Relaxed structures from a DFT study of a free-standing (100) film of 8 cation layers cut from tetragonal (P42/nmc) HfO2; indexed on a 3.6 × 3.6 × 5.2 Å cell, with 1 H2O taken up on each face per 37 Å² cell

They can include metastable forms, forms that only their symmetry keeps from distorting, and reference structures, such as a clean host or a free molecule. Many lattices were held, and may come from another functional. Learned potentials proposed many of the starting structures, and made any amorphous part.

A film (4 H, 16 Hf and 34 O atoms), relaxed in r2SCAN+rVV10:
54
Lattice="5.1571 0 0 0 7.1306 0 0 0 31.1" pbc="T T F"
H 3.429 0.233 7.016
O 2.955 6.742 7.574
H 4.032 5.343 8.386
O 1.061 1.892 9.157
O 4.033 4.754 9.162
O 3.535 1.861 9.296
Hf 2.227 0.214 9.351
O 1.411 5.398 9.461
Hf 2.289 3.55 9.594
Hf 4.844 1.802 10.818
O 3.528 6.968 10.905
Hf 5.072 5.386 11.021
O 0.9 0.145 11.09
O 0.903 3.48 11.165
O 3.495 3.581 11.196
O 1.449 5.396 12.737
O 4.17 1.617 12.772
Hf 2.588 0.012 12.875
O 4.047 5.39 12.88
Hf 2.455 3.614 12.972
O 1.624 1.777 13.103
O 3.598 0.018 14.65
Hf 0.001 1.741 14.595
O 3.629 3.507 14.641
O 0.994 3.636 14.609
Hf 5.094 5.395 14.645
O 1.058 7.073 14.712
O 4.099 1.683 16.448
O 1.515 1.845 16.387
Hf 2.593 3.547 16.398
O 4.087 5.423 16.425
O 1.525 5.265 16.509
Hf 2.559 7.128 16.504
O 0.944 0.014 17.921
O 3.7 3.574 18.101
Hf 5.156 1.771 18.209
Hf 0.028 5.348 18.204
O 1.099 3.535 18.338
O 3.647 7.089 18.368
O 1.606 5.513 19.838
O 1.621 1.6 19.873
Hf 2.555 3.551 19.866
O 4.153 2.051 20.138
O 4.151 5.015 20.183
Hf 2.865 7.119 20.265
O 1.352 3.568 21.56
O 4.303 7.104 21.625
Hf 0.371 1.648 21.693
Hf 0.393 5.451 21.695
O 1.607 7.099 21.956
O 4.682 2.282 23.298
O 4.881 4.967 23.491
H 4.709 3.185 23.666
H 4.394 5.544 24.084

A film (4 H, 16 Hf and 34 O atoms), relaxed in r2SCAN+rVV10:
54
Lattice="5.1571 0 0 0 7.1306 0 0 0 31.3" pbc="T T F"
H 2.352 0.774 7.016
O 2.787 0.242 7.681
H 4.178 1.831 8.546
O 4.049 2.352 9.349
O 1.078 5.209 9.359
O 3.554 5.261 9.513
Hf 2.242 6.899 9.53
O 1.418 1.734 9.659
Hf 2.308 3.574 9.799
Hf 4.872 5.319 11.017
O 3.564 0.165 11.093
Hf 5.098 1.732 11.228
O 0.942 6.97 11.268
O 3.529 3.518 11.393
O 0.936 3.642 11.38
O 1.47 1.714 12.93
O 4.196 5.505 12.966
O 4.072 1.725 13.086
Hf 2.618 7.106 13.059
Hf 2.472 3.499 13.165
O 1.653 5.344 13.305
O 1.008 3.481 14.797
O 3.643 3.606 14.839
Hf 0.018 5.375 14.793
O 3.608 7.104 14.846
O 1.067 0.041 14.919
Hf 5.106 1.719 14.859
O 4.086 1.692 16.634
Hf 2.6 3.572 16.591
O 1.517 5.269 16.591
O 4.106 5.433 16.636
O 1.528 1.855 16.697
Hf 2.562 7.116 16.695
O 0.944 7.11 18.113
O 3.698 3.56 18.299
Hf 0.031 1.77 18.405
Hf 5.152 5.349 18.409
O 1.096 3.58 18.537
O 3.647 7.126 18.567
O 1.601 1.615 20.046
Hf 2.552 3.567 20.062
O 1.621 5.531 20.057
O 4.141 2.068 20.352
O 4.159 5.035 20.365
Hf 2.865 0.015 20.463
O 1.346 3.576 21.755
O 4.3 7.114 21.826
Hf 0.359 1.671 21.896
Hf 0.401 5.475 21.888
O 1.605 0.003 22.153
O 4.68 2.295 23.51
O 4.901 4.98 23.688
H 4.713 3.2 23.871
H 4.419 5.558 24.284

A film (4 H, 16 Hf and 34 O atoms), relaxed in r2SCAN+rVV10:
54
Lattice="5.1571 0 0 0 7.1306 0 0 0 31" pbc="T T F"
H 3.373 0.245 6.998
O 2.887 6.749 7.54
H 3.912 5.369 8.34
O 0.968 1.898 9.11
O 3.934 4.772 9.111
O 3.443 1.871 9.242
Hf 2.134 0.22 9.31
O 1.319 5.404 9.395
Hf 2.194 3.556 9.549
Hf 4.755 1.81 10.761
Hf 4.975 5.392 10.943
O 3.422 6.983 10.868
O 0.79 0.138 11.027
O 0.8 3.501 11.105
O 3.401 3.582 11.148
O 4.1 1.625 12.732
O 1.387 5.4 12.715
O 3.983 5.399 12.821
Hf 2.524 0.016 12.867
O 1.561 1.792 13.009
Hf 2.408 3.627 12.951
Hf 5.129 1.766 14.5
Hf 5.081 5.397 14.547
O 3.576 0.009 14.629
O 3.575 3.523 14.6
O 0.947 3.629 14.569
O 1.02 7.102 14.631
O 1.595 1.844 16.363
O 4.148 1.753 16.392
O 1.574 5.31 16.441
O 4.151 5.349 16.375
Hf 2.657 3.59 16.461
Hf 2.598 7.122 16.492
O 1.02 0.025 17.993
Hf 0.142 1.834 18.035
Hf 0.081 5.357 18.142
O 3.753 3.621 18.178
O 1.193 3.583 18.282
O 3.649 6.985 18.261
O 1.784 1.711 19.911
O 4.333 1.806 19.852
O 1.772 5.48 19.942
Hf 2.761 3.599 20.058
O 4.304 5.194 20.133
Hf 2.978 0.018 20.228
Hf 0.385 1.766 21.45
O 1.262 3.621 21.602
O 4.29 0.087 21.746
Hf 0.439 5.561 21.688
O 1.609 0.098 21.887
O 3.805 2.985 21.893
H 3.824 3.583 22.664
O 4.841 4.97 23.461
H 4.357 5.598 24.002

A film (4 H, 16 Hf and 34 O atoms), relaxed in r2SCAN+rVV10:
54
Lattice="5.1571 0 0 0 7.1306 0 0 0 31.5" pbc="T T F"
H 3.521 3.445 6.997
H 3.275 5.796 7.539
O 3.087 4.009 7.64
O 3.313 6.686 7.933
O 1.26 1.919 9.224
Hf 2.482 0.232 9.531
O 3.719 1.865 9.547
Hf 2.507 3.558 9.468
O 1.516 5.418 9.678
O 4.005 4.016 10.837
Hf 5.149 1.929 10.91
O 3.883 6.952 11.131
O 1.245 0.328 11.328
Hf 0.311 5.451 11.342
O 1.378 3.421 11.409
O 1.809 5.492 12.74
O 4.247 2.056 12.754
Hf 2.857 0.066 12.99
Hf 2.786 3.645 13.026
O 4.302 5.185 13.158
O 1.839 1.763 13.442
O 4.164 0.182 14.575
O 1.415 3.858 14.633
Hf 0.228 1.823 14.659
O 3.975 3.389 14.993
Hf 0.023 5.419 15.009
O 1.481 6.913 14.982
O 1.09 1.994 16.514
Hf 2.545 3.49 16.488
O 3.75 5.519 16.504
Hf 2.341 7.088 16.838
O 3.562 1.597 16.924
O 1.152 5.051 16.864
O 0.728 0.016 18.054
O 3.42 3.725 18.34
Hf 4.867 1.71 18.511
Hf 4.939 5.263 18.469
O 3.477 6.852 18.744
O 0.757 3.415 18.757
O 1.184 5.486 20.088
O 1.32 1.449 20.171
Hf 2.254 3.457 20.156
O 3.839 1.957 20.368
Hf 2.573 6.976 20.588
O 3.712 4.892 20.666
O 1.047 3.489 21.819
Hf 0.085 1.544 21.969
Hf 0.057 5.349 22.031
O 4.003 7.044 21.951
O 1.305 6.987 22.274
O 4.419 2.217 23.573
O 4.635 4.898 23.859
H 4.455 3.108 23.964
H 4.202 5.462 24.503
